Relaxed structures from a DFT study of these cases:
- an O vacancy near the interface of amorphous Al2O3 on amorphous InGaZn4O7
- an O vacancy with added H near the interface of amorphous Al2O3 on amorphous InGaZn4O7

They can include metastable forms and reference structures, such as a clean host or a free molecule. Learned potentials proposed many of the starting structures, and made any amorphous part.

A periodic cell (Al52Ga11HIn11O154Zn44, charge +1), relaxed in r2SCAN:
273
Lattice="11 0 0 0 11 0 0 0 25.5228" pbc="T T T"
Al 3.61 1.36 0.025
Zn 3.532 4.39 0.054
Zn 0.548 1.34 0.206
O 5.489 3.886 0.164
O 8.55 7.75 0.172
Al 10.664 4.579 0.354
Zn 2.214 6.988 0.396
Zn 5.075 8.638 0.394
Ga 6.626 0.494 0.518
Zn 10.498 7.899 0.471
O 6.985 9.723 0.581
In 7.548 5.813 0.682
O 3.189 8.85 0.782
Zn 8.609 2.291 1.424
O 2.973 5.604 1.432
O 5.998 7.197 1.429
O 3.934 1.866 1.688
O 10.418 1.549 1.829
O 6.862 1.358 2.121
O 7.753 3.971 2.063
O 10.841 4.466 2.143
O 0.867 7.595 2.096
In 7.74 8.449 2.127
In 5.694 3.187 2.269
Zn 4.448 6.514 2.38
Zn 1.345 5.688 2.591
O 8.673 6.587 2.559
Zn 2.358 8.9 2.638
Zn 10.726 10.889 2.807
O 9.541 9.356 2.954
O 1.674 10.682 3.014
Ga 3.049 0.948 3.054
Zn 0.331 2.765 3.168
O 4.867 4.871 3.309
Zn 10.486 7.684 3.545
In 8.946 4.808 3.638
O 3.797 7.911 3.613
O 6.952 9.587 3.655
O 2.16 2.428 3.805
O 4.402 10.981 3.825
Zn 6.312 0.619 3.858
O 5.487 2.509 4.381
O 1.96 5.455 4.448
Zn 5.266 8.952 4.445
Ga 8.649 10.013 4.604
O 10.206 3.355 4.711
In 3.439 3.831 4.66
O 10.291 0.159 4.797
Zn 5.755 5.744 4.81
O 0.932 8.373 4.852
O 9.962 6.295 5.03
Zn 2.614 7.298 5.069
O 7.572 5.004 5.275
Zn 1.014 10.312 5.262
O 7.679 0.443 5.356
O 6.36 7.375 5.56
Zn 4.315 0.523 5.705
In 0.388 4.811 5.744
O 8.928 8.631 5.792
Zn 9.446 1.567 5.921
Ga 8.134 6.854 5.911
O 4.665 4.659 6.076
O 2.464 0.241 6.191
In 6.468 3.231 6.178
O 5.098 9.765 6.208
In 10.757 7.943 6.605
O 1.854 3.561 6.654
O 3.294 7.738 6.813
Zn 6.671 10.803 6.923
O 5.416 1.464 7.043
Zn 1.525 1.643 7.004
O 8.223 2.467 7.149
Zn 5.385 8.157 7.238
O 0.598 6.155 7.417
O 0.777 9.521 7.437
Zn 2.843 9.597 7.426
O 10.733 1.471 7.61
O 8.761 6.882 7.732
Zn 4.722 5.143 7.933
O 6.268 4.04 8.209
Zn 2.371 6.793 8.182
O 6.801 9.613 8.439
Zn 9.725 2.86 8.546
Ga 1.994 3.827 8.507
O 5.623 6.768 8.537
Zn 4.253 1.196 8.572
Zn 0.079 10.832 8.675
Zn 7.023 2.353 8.791
Zn 7.32 5.619 8.86
Zn 10.243 5.718 8.906
O 3.87 10.318 8.929
O 2.607 2.147 8.966
O 3.149 5.127 9.074
In 8.396 8.503 9.174
O 0.41 4.006 9.387
O 8.809 4.464 9.354
O 9.565 10.128 9.738
O 2.346 7.809 9.76
O 5.714 1.386 9.931
O 8.588 2.036 10.087
Zn 5.737 10.235 10.07
O 10.416 7.146 10.214
O 1.167 10.985 10.307
O 7.552 7.073 10.438
Zn 5.566 7.317 10.386
In 2.86 9.643 10.697
Ga 8.602 0.366 10.841
Ga 1.076 7.308 10.95
In 2.133 1.719 11.023
Zn 3.591 5.12 11.041
Ga 8.451 3.678 11.117
O 4.77 8.857 11.239
O 6.626 3.898 11.335
Zn 0.393 4.415 11.325
Ga 5.473 2.438 11.397
O 7.218 10.339 11.355
Zn 10.814 9.983 11.524
O 3.792 3.238 11.643
O 1.807 5.754 11.827
Zn 9.002 6.946 11.753
O 3.472 0.351 11.859
O 9.619 4.944 11.864
O 4.974 6.14 11.924
O 1.232 8.773 12.05
O 9.792 0.446 12.233
O 0.73 2.718 12.209
Zn 6.527 5.313 12.738
O 9.441 8.63 12.692
O 8.44 2.656 12.904
Zn 4.762 7.848 12.948
Zn 7.774 9.574 13.04
O 5.67 1.584 13.122
Ga 10.166 2.017 13.184
Al 4.118 0.588 13.457
Al 2.006 6.069 13.641
Zn 4.215 3.43 13.747
O 8.005 6.218 13.653
Zn 9.773 5.383 13.823
Zn 0.034 8.399 13.774
O 3.048 7.483 13.866
O 0.36 6.521 14.041
Ga 7.08 2.435 14.119
O 6.308 8.347 14.081
Zn 1.547 2.714 14.176
O 3.24 1.805 14.286
O 6.093 4.077 14.293
O 2.631 4.534 14.315
O 0.225 1.257 14.441
O 4.18 10.018 14.36
O 10.464 3.741 14.477
O 7.212 10.625 14.619
O 1.23 9.57 14.848
Al 2.85 8.88 14.903
Al 7.479 7.3 14.975
Al 5.762 9.783 15.24
Al 0.371 10.963 15.533
O 7.797 1.893 15.768
O 8.811 7.867 15.948
Al 8.131 0.177 15.979
Al 5.873 4.786 16.015
O 4.245 5.693 16.015
O 9.727 10.421 15.976
O 4.627 3.284 16.219
Al 10.799 3.838 16.159
Al 3.086 4.298 16.175
H 1.806 6.07 16.181
O 6.619 6.417 16.209
O 1.522 3.266 16.293
O 5.317 0.205 16.548
O 3.144 8.364 16.584
O 6.182 8.907 16.71
O 7.489 4.229 16.892
O 10.362 5.473 16.935
O 1.018 0.44 17.034
Al 9.681 8.932 16.959
Al 4.863 1.802 17.126
O 0.307 8.242 17.179
O 9.872 2.908 17.261
Al 0.733 6.521 17.281
Al 3.537 6.524 17.407
Al 1.614 1.957 17.542
Al 7.983 2.583 17.486
Al 8.631 5.371 17.619
O 7.713 10.968 17.711
Al 6.394 7.473 17.778
Al 1.91 8.847 17.768
O 2.963 4.777 17.938
O 3.299 1.569 17.964
Al 6.05 10.253 17.971
O 6.208 2.395 18.189
O 4.937 6.649 18.49
O 2.108 7.132 18.458
O 7.742 6.581 18.558
O 9.462 9.432 18.675
O 1.088 2.91 18.94
O 2.31 10.046 18.912
O 8.781 1.877 19.052
Al 10.178 3.049 19.126
O 6.019 8.842 19.102
Al 8.899 0.119 19.215
O 9.121 4.547 19.169
O 5.115 0.18 19.337
Al 3.362 0.412 19.314
Al 2.491 4.16 19.533
Al 5.762 3.096 19.722
O 1.054 5.322 20.013
O 3.953 3.094 20.11
O 6.411 4.711 20.052
Al 5.146 5.937 20.103
Al 9.985 8.537 20.082
Al 8.13 5.643 20.182
O 0.721 8.432 20.166
O 10.685 0.259 20.271
Al 1.969 6.978 20.336
O 9.321 7.008 20.458
Al 1.184 10.167 20.468
O 3.497 5.579 20.585
Al 5.049 8.638 20.561
O 7.762 10.803 20.569
O 2.444 0.454 20.83
Al 6.121 0.338 20.896
O 10.502 3.034 20.947
O 3.298 8.288 20.914
O 5.935 2.076 21.153
O 5.845 7.147 21.192
Al 0.499 4.404 21.412
Al 10.732 1.438 21.679
O 9.519 9.195 21.665
O 5.268 9.978 21.657
Al 4.304 2.615 21.855
O 2.123 3.808 21.991
O 8.335 5.57 22.033
O 1.793 6.644 22.125
Al 9.015 7.312 22.196
Al 8.407 10.49 22.243
O 0.946 10.078 22.389
O 9.223 1.137 22.535
Al 3.241 5.331 22.502
Al 2.343 0.34 22.625
Al 2.955 8.068 22.734
O 3.973 1.15 22.783
O 4.689 4.096 22.794
O 1.058 1.639 22.933
O 6.821 0.321 22.977
O 10.739 4.835 22.961
O 7.613 7.954 23.003
O 4.187 6.82 23.124
Al 5.957 7.22 23.093
O 10.419 7.498 23.284
O 7.52 3.386 23.394
Al 8.914 4.598 23.354
Al 10.605 9.311 23.405
Al 5.058 10.546 23.396
O 3.253 9.831 23.469
Al 7.878 1.667 23.554
Al 0.796 6.361 23.672
Al 1.619 3.276 23.758
O 8.953 9.954 23.913
Al 6.008 4.225 24.005
O 2.246 5.087 24.07
O 5.731 8.858 24.099
O 6.515 5.884 24.211
O 1.932 7.856 24.221
Al 7.689 8.886 24.566
O 3.013 2.749 24.73
Al 2.11 9.563 25.007
O 5.035 0.405 25.083
O 0.382 3.167 25.103
O 9.052 4.734 25.133
O 0.29 9.524 25.109
O 7.991 1.476 25.276
O 2.163 0.333 25.43
O 0.325 6.147 25.436

A periodic cell (Al52Ga11HIn11O154Zn44, charge +3), relaxed in r2SCAN:
273
Lattice="11 0 0 0 11 0 0 0 25.5228" pbc="T T T"
O 2.194 0.347 0.037
Zn 3.596 4.421 0.046
Al 3.629 1.384 0.07
Zn 0.559 1.341 0.205
O 5.549 3.928 0.164
O 8.569 7.762 0.181
Al 10.699 4.593 0.371
Zn 2.272 6.986 0.383
Zn 10.528 7.918 0.421
Zn 5.106 8.666 0.399
Ga 6.66 0.521 0.513
In 7.56 5.824 0.65
O 7.011 9.751 0.606
O 3.227 8.857 0.8
Zn 8.636 2.339 1.413
O 3.009 5.61 1.448
O 6.035 7.208 1.435
O 3.942 1.927 1.731
O 10.43 1.578 1.841
O 6.882 1.395 2.123
O 7.767 4.007 2.071
O 0.892 7.617 2.074
In 7.758 8.455 2.129
O 10.859 4.485 2.166
In 5.715 3.206 2.256
Zn 4.486 6.524 2.366
Zn 1.364 5.718 2.57
O 8.746 6.629 2.598
Zn 2.379 8.894 2.624
Zn 10.714 10.906 2.771
O 9.55 9.376 2.966
O 1.68 10.682 3.039
Ga 3.059 0.955 3.051
Zn 0.343 2.787 3.167
O 4.913 4.881 3.315
Zn 10.48 7.667 3.475
In 8.957 4.827 3.638
O 3.815 7.899 3.616
O 6.967 9.567 3.68
Zn 6.345 0.578 3.798
O 4.428 10.959 3.774
O 2.147 2.398 3.889
O 5.412 2.477 4.426
O 1.962 5.456 4.438
Zn 5.24 8.99 4.42
In 3.464 3.86 4.608
Ga 8.683 10.011 4.608
O 10.216 3.376 4.731
O 10.325 0.168 4.793
Zn 5.761 5.789 4.818
O 0.967 8.37 4.797
O 9.956 6.337 5.068
Zn 2.64 7.276 5.058
Zn 1.112 10.321 5.088
O 7.683 0.44 5.331
O 7.572 5.014 5.277
Zn 4.381 0.639 5.624
O 6.388 7.404 5.576
In 0.384 4.873 5.744
Zn 9.412 1.597 5.831
Ga 8.162 6.881 5.911
O 8.941 8.674 5.863
O 2.507 0.3 6.095
In 6.45 3.274 6.149
O 4.656 4.685 6.071
O 4.999 9.78 6.208
In 10.815 8.013 6.542
Zn 1.438 1.738 6.587
O 1.826 3.622 6.673
O 3.308 7.687 6.817
Zn 6.657 10.749 6.855
O 5.463 1.449 7.087
O 8.195 2.456 7.113
Zn 5.382 8.123 7.204
Zn 2.967 9.63 7.256
O 0.563 6.218 7.446
O 0.918 9.486 7.438
O 10.771 1.528 7.498
O 8.684 6.853 7.758
Zn 4.645 5.104 7.943
O 6.207 3.998 8.229
Zn 2.344 6.839 8.207
Zn 9.705 2.86 8.421
O 6.782 9.567 8.379
Zn 4.197 1.174 8.526
Ga 1.942 3.787 8.523
O 5.566 6.738 8.537
Zn 0.161 10.891 8.471
Zn 6.912 2.226 8.657
Zn 7.26 5.623 8.718
Zn 10.22 5.764 8.878
O 3.874 10.287 8.891
O 2.68 2.205 9.059
O 3.071 5.131 9.098
O 8.784 4.47 9.184
In 8.325 8.44 9.185
O 0.367 4.006 9.423
O 9.592 10.098 9.554
O 5.697 1.31 9.935
O 2.271 7.73 9.876
O 8.597 1.989 10.034
Zn 5.691 10.173 9.972
O 1.205 0.002 10.172
O 10.276 7.068 10.361
Zn 5.526 7.25 10.388
O 7.5 7.006 10.471
Ga 8.551 0.27 10.632
In 2.86 9.6 10.609
Ga 8.367 3.708 10.819
In 2.156 1.708 11.018
Zn 3.474 5.093 11.036
Ga 0.965 7.234 11.012
Zn 10.875 9.991 11.141
O 4.757 8.834 11.202
O 7.261 10.156 11.193
Ga 5.426 2.381 11.374
O 6.631 3.786 11.374
Zn 0.311 4.321 11.357
O 3.77 3.221 11.689
O 3.355 0.244 11.881
O 9.498 4.731 11.856
O 4.835 6.124 11.936
Zn 8.859 6.802 11.876
O 1.636 5.73 11.986
O 0.973 8.747 12.058
O 9.655 0.122 12.157
O 0.629 2.57 12.205
Zn 6.284 5.191 12.731
Zn 4.811 7.908 12.945
Ga 10.123 1.661 12.988
Zn 7.714 9.672 12.991
O 5.585 1.476 13.076
O 8.488 2.523 13.202
O 9.061 8.261 13.298
Al 4.031 0.528 13.452
O 7.852 5.994 13.586
Zn 8.859 4.385 13.709
Al 2.114 6.135 13.711
Zn 10.902 8.615 13.689
Zn 4.209 3.365 13.799
O 3.056 7.601 13.771
O 6.365 8.427 14.062
O 3.149 1.773 14.238
Ga 6.965 2.114 14.215
Zn 1.483 2.688 14.183
O 6.116 3.932 14.306
O 2.634 4.561 14.347
H 10.976 5.096 14.372
O 4.176 10.022 14.419
O 0.005 1.394 14.526
O 10.633 4.179 14.528
O 0.602 6.67 14.552
O 7.168 10.824 14.577
Al 7.696 7.357 14.767
O 1.176 9.694 14.769
Al 2.788 8.923 14.908
Al 5.793 9.81 15.257
Al 0.287 0.031 15.558
O 7.726 1.908 15.906
O 9.13 7.764 15.938
Al 5.953 4.853 15.983
O 4.294 5.704 15.979
Al 10.746 6.987 16.045
O 9.636 10.418 15.957
Al 8.056 0.203 16.076
O 6.771 6.498 16.052
O 4.636 3.235 16.207
Al 3.166 4.268 16.163
O 1.546 3.254 16.251
Al 10.873 3.895 16.292
O 3.041 8.254 16.519
O 5.36 0.186 16.588
O 6.491 8.982 16.677
O 10.294 5.506 16.822
O 7.466 4.276 16.933
O 0.871 0.553 17.046
O 0.301 8.288 17.115
Al 9.677 9.061 17.085
Al 4.896 1.798 17.19
O 9.835 2.973 17.259
Al 3.614 6.53 17.457
Al 1.631 1.973 17.554
Al 7.962 2.632 17.57
Al 8.664 5.361 17.653
Al 6.478 7.459 17.701
O 7.745 0.001 17.813
O 2.887 4.857 17.82
O 3.301 1.546 17.95
Al 1.901 8.649 17.883
Al 6.095 10.258 18.027
O 6.211 2.432 18.247
O 5.132 6.461 18.377
O 7.847 6.654 18.513
O 2.507 7.23 18.663
O 9.471 9.475 18.757
O 2.256 10.068 18.818
O 1.092 2.987 18.885
O 5.867 8.791 19.017
O 8.808 1.935 19.1
Al 10.214 3.085 19.167
O 9.17 4.579 19.192
O 5.131 0.189 19.344
Al 8.943 0.183 19.314
Al 3.366 0.358 19.278
Al 2.499 4.252 19.45
Al 5.761 3.165 19.769
O 3.947 3.197 20.044
O 6.497 4.751 20.097
O 1.149 5.32 20.086
Al 5.23 5.982 20.095
O 0.755 8.439 20.107
Al 10.024 8.533 20.123
Al 8.185 5.66 20.222
O 10.693 0.291 20.276
Al 2.063 6.991 20.369
Al 1.202 10.176 20.434
O 9.316 7.039 20.498
O 3.588 5.644 20.613
Al 5.029 8.69 20.587
O 7.75 10.831 20.602
O 2.459 0.459 20.792
Al 6.113 0.409 20.94
O 10.586 3.037 20.968
O 3.3 8.387 21.002
O 5.866 2.131 21.176
O 5.875 7.216 21.189
Al 0.618 4.375 21.453
Al 10.765 1.438 21.714
O 9.558 9.228 21.689
O 5.286 10.026 21.676
Al 4.178 2.703 21.846
O 2.253 3.756 22.05
O 8.403 5.579 22.073
O 1.846 6.661 22.157
Al 9.041 7.321 22.239
Al 8.407 10.499 22.269
O 0.97 10.094 22.359
O 9.242 1.149 22.541
Al 3.315 5.383 22.528
Al 2.366 0.346 22.599
O 3.96 1.192 22.77
O 4.729 4.142 22.798
Al 2.978 8.117 22.779
O 6.831 0.367 22.996
O 1.085 1.638 22.969
O 10.827 4.814 22.986
O 7.639 7.993 23.012
Al 5.984 7.268 23.1
O 4.224 6.878 23.161
O 10.455 7.517 23.308
O 7.571 3.408 23.398
Al 8.99 4.586 23.367
Al 10.63 9.345 23.397
Al 5.066 10.603 23.413
O 3.261 9.886 23.518
Al 7.907 1.692 23.564
Al 0.84 6.376 23.685
Al 1.666 3.289 23.805
O 8.971 9.979 23.933
Al 6.056 4.251 23.984
O 2.301 5.115 24.094
O 5.763 8.908 24.113
O 6.544 5.918 24.205
O 1.947 7.893 24.25
Al 7.709 8.915 24.583
O 3.056 2.767 24.765
Al 2.135 9.601 25.047
O 5.056 0.449 25.107
O 0.422 3.178 25.137
O 9.091 4.739 25.148
O 0.311 9.578 25.105
O 8.028 1.5 25.287
O 0.361 6.156 25.447

A periodic cell (Al52Ga11HIn11O154Zn44, charge +3), relaxed in r2SCAN:
273
Lattice="11 0 0 0 11 0 0 0 25.5228" pbc="T T T"
O 2.185 0.34 0.021
Al 3.627 1.37 0.061
Zn 3.584 4.403 0.063
Zn 0.554 1.331 0.216
O 5.537 3.91 0.165
O 8.563 7.755 0.18
Al 10.69 4.58 0.379
Zn 2.253 6.986 0.4
Zn 10.517 7.91 0.446
Zn 5.096 8.656 0.404
Ga 6.644 0.505 0.522
O 6.993 9.732 0.603
In 7.559 5.813 0.666
O 3.216 8.856 0.8
Zn 8.623 2.313 1.416
O 2.997 5.603 1.448
O 6.023 7.199 1.431
O 3.957 1.9 1.717
O 10.421 1.563 1.839
O 6.879 1.37 2.127
O 7.767 3.985 2.067
O 0.888 7.606 2.088
In 7.748 8.443 2.133
O 10.855 4.471 2.171
In 5.719 3.195 2.262
Zn 4.476 6.516 2.371
Zn 1.361 5.699 2.582
O 8.716 6.602 2.579
Zn 2.38 8.891 2.629
Zn 10.697 10.889 2.762
Ga 3.062 0.953 3.043
O 9.547 9.351 2.965
O 1.674 10.681 3.023
Zn 0.339 2.766 3.175
O 4.901 4.874 3.309
Zn 10.486 7.66 3.499
In 8.958 4.809 3.634
O 3.814 7.901 3.614
O 6.965 9.573 3.673
Zn 6.328 0.596 3.831
O 4.409 10.964 3.807
O 2.157 2.4 3.851
O 5.454 2.488 4.396
O 1.968 5.448 4.444
Zn 5.258 8.968 4.43
In 3.462 3.839 4.615
Ga 8.673 10.003 4.61
O 10.21 3.356 4.728
O 10.315 0.157 4.785
Zn 5.765 5.767 4.808
O 0.97 8.386 4.82
O 9.967 6.323 5.043
Zn 1.111 10.34 5.049
Zn 2.639 7.274 5.057
O 7.684 0.432 5.345
O 7.579 5.005 5.272
O 6.386 7.388 5.561
Zn 4.332 0.563 5.67
In 0.39 4.835 5.735
Zn 9.423 1.573 5.859
Ga 8.163 6.863 5.894
O 8.944 8.658 5.854
O 2.463 0.233 6.149
In 6.455 3.253 6.147
O 4.659 4.67 6.064
O 5.035 9.76 6.213
In 10.815 7.996 6.556
O 1.824 3.567 6.667
Zn 1.458 1.666 6.79
O 3.312 7.687 6.81
Zn 6.658 10.76 6.875
O 5.433 1.449 7.062
O 8.2 2.451 7.119
Zn 5.372 8.113 7.199
Zn 2.901 9.589 7.339
O 0.586 6.18 7.412
O 10.733 1.458 7.564
O 0.888 9.391 7.588
O 8.702 6.835 7.734
Zn 4.667 5.11 7.929
O 6.222 4.003 8.215
Zn 2.346 6.811 8.186
O 6.785 9.594 8.41
Zn 4.207 1.177 8.533
Zn 9.702 2.841 8.457
Ga 1.954 3.785 8.514
O 5.591 6.739 8.531
Zn 0.115 10.826 8.575
Zn 6.94 2.258 8.685
Zn 7.282 5.613 8.732
Zn 10.236 5.73 8.852
O 3.861 10.297 8.921
O 2.615 2.144 9.009
O 3.101 5.099 9.087
In 8.346 8.443 9.13
O 8.79 4.462 9.222
O 0.377 4.001 9.405
O 9.551 10.083 9.637
O 5.681 1.351 9.924
O 2.429 7.676 9.864
O 8.567 2.012 10.048
Zn 5.695 10.2 10.004
O 10.385 7.103 10.241
O 1.149 10.95 10.269
Zn 5.549 7.283 10.371
O 7.531 7.034 10.452
Ga 8.528 0.298 10.68
In 2.847 9.61 10.652
Ga 8.393 3.712 10.893
Ga 1.049 7.25 10.936
In 2.122 1.678 10.998
Zn 3.522 5.141 11.019
O 4.758 8.844 11.215
Zn 0.338 4.355 11.339
Zn 10.784 9.914 11.305
O 7.185 10.28 11.289
Ga 5.434 2.402 11.374
O 6.633 3.821 11.389
O 3.773 3.249 11.661
O 9.532 4.862 11.805
Zn 8.973 6.878 11.775
O 3.392 0.301 11.908
O 4.904 6.131 11.943
O 1.672 5.746 11.965
O 1.189 8.746 12.014
O 9.652 0.254 12.163
O 0.651 2.613 12.162
Zn 6.419 5.259 12.723
O 9.393 8.51 12.791
Zn 4.813 7.914 12.909
Ga 10.138 1.775 13.016
Zn 7.825 9.65 12.996
O 5.615 1.545 13.113
O 8.521 2.703 13.123
Al 4.047 0.582 13.493
Zn 4.168 3.435 13.683
Zn 9.194 4.628 13.73
Al 2.004 6.11 13.706
O 7.947 6.09 13.656
Zn 0.081 8.621 13.653
O 3.167 7.455 13.948
Ga 7.023 2.297 14.143
O 6.37 8.374 14.072
Zn 1.445 2.729 14.166
O 3.184 1.851 14.295
O 6.072 4.009 14.318
O 0.093 1.277 14.446
O 2.662 4.604 14.389
O 4.192 10.017 14.419
O 10.761 3.984 14.469
O 0.583 6.815 14.502
O 7.214 10.724 14.573
O 1.267 9.684 14.811
Al 7.513 7.276 14.92
Al 2.841 8.894 14.959
H 4.077 6.387 15.205
Al 5.818 9.804 15.239
Al 0.322 -0.001 15.558
O 7.749 1.921 15.833
Al 10.656 6.975 15.949
O 9.03 7.778 15.854
O 9.659 10.404 15.933
Al 8.092 0.217 16.006
Al 6.003 4.707 16.044
O 4.173 5.808 15.986
O 6.592 6.412 16.125
Al 10.846 3.874 16.181
Al 3.085 4.227 16.181
O 1.548 3.237 16.294
O 4.675 3.365 16.341
O 5.372 0.195 16.567
O 3.029 8.236 16.591
O 10.241 5.494 16.738
O 6.427 8.92 16.678
O 7.509 4.233 16.949
O 0.836 0.54 17.07
O 0.22 8.247 17.076
Al 9.615 9.049 17.055
Al 4.903 1.799 17.195
O 9.868 2.985 17.273
Al 8.004 2.579 17.549
Al 1.609 1.956 17.569
Al 3.521 6.571 17.566
Al 8.705 5.311 17.682
O 7.754 10.992 17.749
O 2.888 4.874 17.829
Al 6.424 7.439 17.769
O 3.298 1.528 17.925
Al 1.796 8.643 17.894
Al 6.095 10.248 18.006
O 6.242 2.397 18.241
O 5.066 6.45 18.421
O 7.835 6.614 18.479
O 2.388 7.231 18.701
O 9.439 9.456 18.738
O 2.217 10.054 18.816
O 1.12 2.96 18.927
O 5.874 8.781 19.031
O 8.824 1.914 19.082
Al 10.235 3.07 19.167
O 9.195 4.571 19.225
O 5.118 0.17 19.323
Al 8.944 0.167 19.301
Al 3.348 0.334 19.262
Al 2.489 4.24 19.47
Al 5.773 3.139 19.758
O 3.959 3.191 20.029
O 6.492 4.733 20.09
O 1.121 5.301 20.102
Al 5.202 5.941 20.135
O 0.71 8.438 20.119
Al 9.981 8.533 20.12
Al 8.175 5.636 20.237
O 10.674 0.273 20.271
Al 2.003 6.981 20.404
Al 1.179 10.168 20.442
O 9.261 7.045 20.492
O 3.553 5.622 20.621
Al 5.012 8.665 20.595
O 7.739 10.82 20.58
O 2.451 0.44 20.786
Al 6.101 0.388 20.93
O 10.574 3.01 20.973
O 3.28 8.365 21.005
O 5.864 2.111 21.165
O 5.858 7.19 21.196
Al 0.601 4.345 21.464
Al 10.752 1.414 21.72
O 9.534 9.219 21.689
O 5.271 10.009 21.666
Al 4.178 2.69 21.839
O 2.248 3.739 22.047
O 8.401 5.56 22.078
O 1.826 6.65 22.175
Al 9.023 7.309 22.243
Al 8.389 10.49 22.263
O 0.945 10.096 22.36
O 9.225 1.134 22.538
Al 3.296 5.362 22.542
Al 2.357 0.337 22.596
O 3.954 1.178 22.759
O 4.726 4.132 22.789
Al 2.968 8.101 22.79
O 6.817 0.35 22.978
O 1.076 1.628 22.967
O 10.816 4.794 22.994
O 7.623 7.977 23.017
Al 5.97 7.251 23.116
O 4.209 6.858 23.164
O 10.443 7.506 23.301
O 7.558 3.393 23.398
Al 8.979 4.568 23.377
Al 10.612 9.334 23.404
Al 5.056 10.585 23.408
O 3.246 9.873 23.509
Al 7.89 1.675 23.564
Al 0.822 6.362 23.698
Al 1.658 3.274 23.812
O 8.953 9.969 23.931
Al 6.045 4.237 23.992
O 2.284 5.097 24.098
O 5.743 8.893 24.108
O 6.536 5.902 24.211
O 1.936 7.882 24.258
Al 7.698 8.902 24.587
O 3.057 2.755 24.758
Al 2.122 9.592 25.048
O 5.05 0.433 25.094
O 0.419 3.167 25.145
O 0.297 9.566 25.108
O 9.083 4.723 25.153
O 8.011 1.479 25.284
O 0.345 6.147 25.455
